Relaxed surfaces of GePt3 (I4/mcm)

Miller indices refer to the conventional cell with roughly a = 5.5 Å, c = 8.0 Å. A slab's termination, or an adsorbate's site, needn't be the most stable one. Unless it was free, the lattice is the bulk crystal's, which may come from another functional.

A (101) slab (4 Ge and 12 Pt atoms), relaxed in r2SCAN with the first 8 atoms held:
16
Lattice="5.531 0 0 -2.7655 4.8581 0 0 0 21.5741" pbc="T T F"
Pt 1.059 4.256 9.384
Pt 0 1.642 9.65
Ge 2.765 1.642 9.65
Pt -1.707 3.887 9.917
Pt 1.707 2.681 11.657
Ge 0 0.068 11.924
Pt 2.765 0.068 11.924
Pt -1.059 2.312 12.19
Pt 4.575 1.053 7.209
Ge 0.227 3.167 7.186
Pt 2.692 3.101 7.462
Pt 1.767 0.447 7.61
Pt 0.999 1.263 13.964
Pt 2.839 3.467 14.112
Pt 3.722 0.657 14.365
Ge -0.227 3.4 14.388

A (101) slab (4 Ge and 12 Pt atoms), relaxed in r2SCAN with the first 8 atoms held:
16
Lattice="5.531 0 0 -2.7655 4.8581 0 0 0 21.5741" pbc="T T F"
Ge 0.227 3.167 5.936
Pt 4.575 1.053 5.959
Pt 2.692 3.101 6.212
Pt 1.767 0.447 6.36
Pt 1.059 4.256 8.134
Pt 0 1.642 8.4
Ge 2.765 1.642 8.4
Pt -1.707 3.887 8.667
Pt 1.705 2.778 10.378
Pt 2.716 0.142 10.604
Ge 0.153 0.082 10.801
Pt -0.982 2.279 10.928
Pt 1.116 1.306 12.784
Pt 2.936 3.463 12.875
Pt 3.812 0.633 13.065
Ge -0.145 3.396 13.143

A (101) slab with H added as an adsorbate (12 Ge, 1 H and 36 Pt atoms), relaxed in r2SCAN with the first 24 atoms held:
49
Lattice="-8.2965 4.8581 0 -8.2965 -4.8581 0 0 0 21.5741" pbc="T T F"
Ge -13.6 -1.691 5.936
Ge -8.069 -1.691 5.936
Ge -10.835 3.167 5.936
Pt -9.253 -3.805 5.959
Pt -12.018 1.053 5.959
Pt -6.487 1.053 5.959
Pt -11.136 -1.757 6.212
Pt -5.605 -1.757 6.212
Pt -8.37 3.101 6.212
Pt -14.826 0.447 6.36
Pt -9.295 0.447 6.36
Pt -3.764 0.447 6.36
Pt -12.769 -0.603 8.134
Pt -7.238 -0.603 8.134
Pt -1.707 -0.603 8.134
Ge -11.062 -3.216 8.4
Pt -8.296 -3.216 8.4
Ge -5.531 -3.216 8.4
Pt -11.062 1.642 8.4
Ge -8.296 1.642 8.4
Pt -5.531 1.642 8.4
Pt -10.003 -0.972 8.667
Pt -4.472 -0.972 8.667
Pt -7.238 3.887 8.667
Pt -12.116 -2.077 10.378
Pt -6.592 -2.089 10.388
Pt -9.339 2.788 10.387
Pt -13.881 0.148 10.611
Pt -8.335 0.132 10.624
Pt -2.805 0.144 10.6
Ge -8.132 -4.761 10.798
Ge -10.91 0.097 10.782
Ge -5.376 0.093 10.783
Pt -9.289 -2.587 10.927
Pt -12.04 2.293 10.923
Pt -6.505 2.295 10.926
Pt -7.191 -3.488 12.825
Pt -9.922 1.307 12.773
Pt -4.379 1.269 12.788
Pt -10.899 -1.382 12.867
Pt -5.371 -1.385 12.869
Pt -8.061 3.465 12.91
Ge -13.881 -1.481 13.13
Ge -8.448 -1.365 13.102
Pt -1.74 0.606 13.117
Pt -12.772 0.658 13.071
Pt -7.205 0.698 13.079
Ge -2.927 -1.497 13.152
H -8.342 -4.677 13.826

A (101) slab with H added as an adsorbate (12 Ge, 1 H and 36 Pt atoms), relaxed in r2SCAN with the first 24 atoms held:
49
Lattice="-8.2965 4.8581 0 -8.2965 -4.8581 0 0 0 21.5741" pbc="T T F"
Ge -13.6 -1.691 5.936
Ge -8.069 -1.691 5.936
Ge -10.835 3.167 5.936
Pt -9.253 -3.805 5.959
Pt -12.018 1.053 5.959
Pt -6.487 1.053 5.959
Pt -11.136 -1.757 6.212
Pt -5.605 -1.757 6.212
Pt -8.37 3.101 6.212
Pt -14.826 0.447 6.36
Pt -9.295 0.447 6.36
Pt -3.764 0.447 6.36
Pt -12.769 -0.603 8.134
Pt -7.238 -0.603 8.134
Pt -1.707 -0.603 8.134
Ge -11.062 -3.216 8.4
Pt -8.296 -3.216 8.4
Ge -5.531 -3.216 8.4
Pt -11.062 1.642 8.4
Ge -8.296 1.642 8.4
Pt -5.531 1.642 8.4
Pt -10.003 -0.972 8.667
Pt -4.472 -0.972 8.667
Pt -7.238 3.887 8.667
Pt -12.107 -2.073 10.379
Pt -6.591 -2.068 10.375
Pt -9.333 2.785 10.391
Pt -8.332 0.139 10.621
Pt -2.801 0.146 10.6
Pt -13.873 0.153 10.6
Ge -16.44 0.084 10.811
Ge -10.899 0.094 10.797
Ge -5.367 0.112 10.774
Pt -9.283 -2.593 10.937
Pt -12.033 2.288 10.912
Pt -6.503 2.309 10.934
Pt -7.141 -3.489 12.752
Pt -9.903 1.307 12.782
Pt -4.362 1.282 12.782
Pt -10.874 -1.388 12.875
Pt -5.362 -1.372 12.852
Pt -8.036 3.465 12.929
Ge -2.943 -1.518 13.142
Ge -8.423 -1.395 13.112
Pt -1.715 0.565 13.139
Pt -12.742 0.652 13.06
Pt -7.197 0.684 13.074
Ge -13.873 -1.473 13.15
H -0.425 -0.204 14.055

A (101) slab with H added as an adsorbate (12 Ge, 1 H and 36 Pt atoms), relaxed in r2SCAN with the first 24 atoms held:
49
Lattice="-8.2965 4.8581 0 -8.2965 -4.8581 0 0 0 21.5741" pbc="T T F"
Ge -13.6 -1.691 5.936
Ge -8.069 -1.691 5.936
Ge -10.835 3.167 5.936
Pt -9.253 -3.805 5.959
Pt -12.018 1.053 5.959
Pt -6.487 1.053 5.959
Pt -11.136 -1.757 6.212
Pt -5.605 -1.757 6.212
Pt -8.37 3.101 6.212
Pt -14.826 0.447 6.36
Pt -9.295 0.447 6.36
Pt -3.764 0.447 6.36
Pt -12.769 -0.603 8.134
Pt -7.238 -0.603 8.134
Pt -1.707 -0.603 8.134
Ge -11.062 -3.216 8.4
Pt -8.296 -3.216 8.4
Ge -5.531 -3.216 8.4
Pt -11.062 1.642 8.4
Ge -8.296 1.642 8.4
Pt -5.531 1.642 8.4
Pt -10.003 -0.972 8.667
Pt -4.472 -0.972 8.667
Pt -7.238 3.887 8.667
Pt -12.095 -2.077 10.386
Pt -6.56 -2.089 10.378
Pt -9.352 2.785 10.381
Pt -13.842 0.114 10.646
Pt -8.334 0.146 10.599
Pt -2.795 0.131 10.614
Ge -16.417 0.091 10.79
Ge -10.889 0.087 10.812
Ge -5.349 0.074 10.814
Pt -9.253 -2.574 10.929
Pt -12.042 2.256 10.929
Pt -6.496 2.257 10.906
Pt -7.113 -3.563 12.775
Pt -9.88 1.325 12.788
Pt -4.366 1.328 12.783
Pt -10.817 -1.395 12.878
Pt -5.31 -1.385 12.884
Pt -8.086 3.464 12.857
Ge -8.365 -1.475 13.148
Ge -13.94 -1.442 13.091
Ge -2.859 -1.446 13.118
Pt -7.19 0.627 13.058
Pt -1.664 0.646 13.066
Pt -12.698 0.642 13.165
H -12.408 0.494 14.69

A (101) slab with S added as an adsorbate (12 Ge, 36 Pt and 1 S atoms), relaxed in r2SCAN with the first 24 atoms held:
49
Lattice="-8.2965 4.8581 0 -8.2965 -4.8581 0 0 0 21.5741" pbc="T T F"
Ge -13.6 -1.691 5.936
Ge -8.069 -1.691 5.936
Ge -10.835 3.167 5.936
Pt -9.253 -3.805 5.959
Pt -12.018 1.053 5.959
Pt -6.487 1.053 5.959
Pt -11.136 -1.757 6.212
Pt -5.605 -1.757 6.212
Pt -8.37 3.101 6.212
Pt -14.826 0.447 6.36
Pt -9.295 0.447 6.36
Pt -3.764 0.447 6.36
Pt -12.769 -0.603 8.134
Pt -7.238 -0.603 8.134
Pt -1.707 -0.603 8.134
Ge -11.062 -3.216 8.4
Pt -8.296 -3.216 8.4
Ge -5.531 -3.216 8.4
Pt -11.062 1.642 8.4
Ge -8.296 1.642 8.4
Pt -5.531 1.642 8.4
Pt -10.003 -0.972 8.667
Pt -4.472 -0.972 8.667
Pt -7.238 3.887 8.667
Pt -12.129 -2.113 10.398
Pt -6.553 -2.062 10.413
Pt -9.346 2.777 10.372
Pt -13.858 0.113 10.646
Pt -8.345 0.128 10.62
Pt -2.811 0.148 10.628
Ge -10.927 0.116 10.73
Ge -8.157 -4.751 10.756
Ge -5.354 0.121 10.777
Pt -9.284 -2.555 10.92
Pt -12.047 2.323 10.917
Pt -6.548 2.257 10.97
Pt -7.148 -3.552 12.755
Pt -10.945 -1.297 12.839
Pt -9.93 1.289 12.761
Pt -5.283 -1.363 12.936
Pt -4.435 1.521 12.858
Pt -8.174 3.513 12.859
Ge -2.786 -1.461 13.108
Ge -14.024 -1.206 13.061
Pt -7.401 0.505 13.148
Pt -1.75 0.716 13.097
Pt -12.718 0.802 13.117
Ge -8.572 -1.61 13.22
S -5.547 0.317 14.524

A (101) slab with S added as an adsorbate (12 Ge, 36 Pt and 1 S atoms), relaxed in r2SCAN with the first 24 atoms held:
49
Lattice="-8.2965 4.8581 0 -8.2965 -4.8581 0 0 0 21.5741" pbc="T T F"
Ge -13.6 -1.691 5.936
Ge -8.069 -1.691 5.936
Ge -10.835 3.167 5.936
Pt -9.253 -3.805 5.959
Pt -12.018 1.053 5.959
Pt -6.487 1.053 5.959
Pt -11.136 -1.757 6.212
Pt -5.605 -1.757 6.212
Pt -8.37 3.101 6.212
Pt -14.826 0.447 6.36
Pt -9.295 0.447 6.36
Pt -3.764 0.447 6.36
Pt -12.769 -0.603 8.134
Pt -7.238 -0.603 8.134
Pt -1.707 -0.603 8.134
Ge -11.062 -3.216 8.4
Pt -8.296 -3.216 8.4
Ge -5.531 -3.216 8.4
Pt -11.062 1.642 8.4
Ge -8.296 1.642 8.4
Pt -5.531 1.642 8.4
Pt -10.003 -0.972 8.667
Pt -4.472 -0.972 8.667
Pt -7.238 3.887 8.667
Pt -6.528 -2.053 10.433
Pt -12.125 -2.049 10.364
Pt -9.351 2.762 10.355
Pt -2.8 0.137 10.609
Pt -13.898 0.184 10.624
Ge -10.91 0.122 10.728
Pt -8.31 0.116 10.67
Ge -5.399 0.152 10.709
Ge -16.41 0.064 10.787
Pt -9.235 -2.612 10.887
Pt -6.518 2.348 10.923
Pt -12.055 2.294 11.017
Pt -9.93 1.306 12.731
Pt -4.374 1.259 12.736
Pt -10.906 -1.46 12.815
Pt -7.43 -3.255 12.88
Pt -8.176 3.523 12.854
Pt -5.271 -1.26 13.039
Ge -2.79 -1.401 13.138
Ge -8.561 -1.087 13.129
Pt -12.743 0.363 13.117
Pt -1.71 0.717 13.083
Pt -7.153 0.839 13.145
Ge -5.778 3.192 13.261
S -5.726 -3.091 14.337

A (101) slab (12 Ge and 36 Pt atoms), relaxed in r2SCAN with the first 24 atoms held:
48
Lattice="-8.2965 4.8581 0 -8.2965 -4.8581 0 0 0 21.5741" pbc="T T F"
Ge -13.6 -1.691 5.936
Ge -8.069 -1.691 5.936
Ge -10.835 3.167 5.936
Pt -9.253 -3.805 5.959
Pt -12.018 1.053 5.959
Pt -6.487 1.053 5.959
Pt -11.136 -1.757 6.212
Pt -5.605 -1.757 6.212
Pt -8.37 3.101 6.212
Pt -14.826 0.447 6.36
Pt -9.295 0.447 6.36
Pt -3.764 0.447 6.36
Pt -12.769 -0.603 8.134
Pt -7.238 -0.603 8.134
Pt -1.707 -0.603 8.134
Ge -11.062 -3.216 8.4
Pt -8.296 -3.216 8.4
Ge -5.531 -3.216 8.4
Pt -11.062 1.642 8.4
Ge -8.296 1.642 8.4
Pt -5.531 1.642 8.4
Pt -10.003 -0.972 8.667
Pt -4.472 -0.972 8.667
Pt -7.238 3.887 8.667
Pt -12.117 -2.072 10.375
Pt -6.588 -2.077 10.376
Pt -9.352 2.783 10.376
Pt -13.873 0.144 10.605
Pt -8.339 0.145 10.604
Pt -2.81 0.145 10.604
Ge -8.141 -4.767 10.799
Ge -10.901 0.091 10.799
Ge -5.375 0.088 10.794
Pt -9.275 -2.574 10.931
Pt -12.039 2.282 10.929
Pt -6.507 2.282 10.931
Pt -7.177 -3.54 12.781
Pt -9.942 1.317 12.784
Pt -4.412 1.319 12.774
Pt -10.891 -1.382 12.87
Pt -5.36 -1.383 12.869
Pt -8.125 3.474 12.872
Ge -13.972 -1.452 13.147
Ge -8.442 -1.455 13.147
Ge -2.911 -1.455 13.145
Pt -12.781 0.643 13.07
Pt -7.25 0.64 13.068
Pt -1.721 0.641 13.069
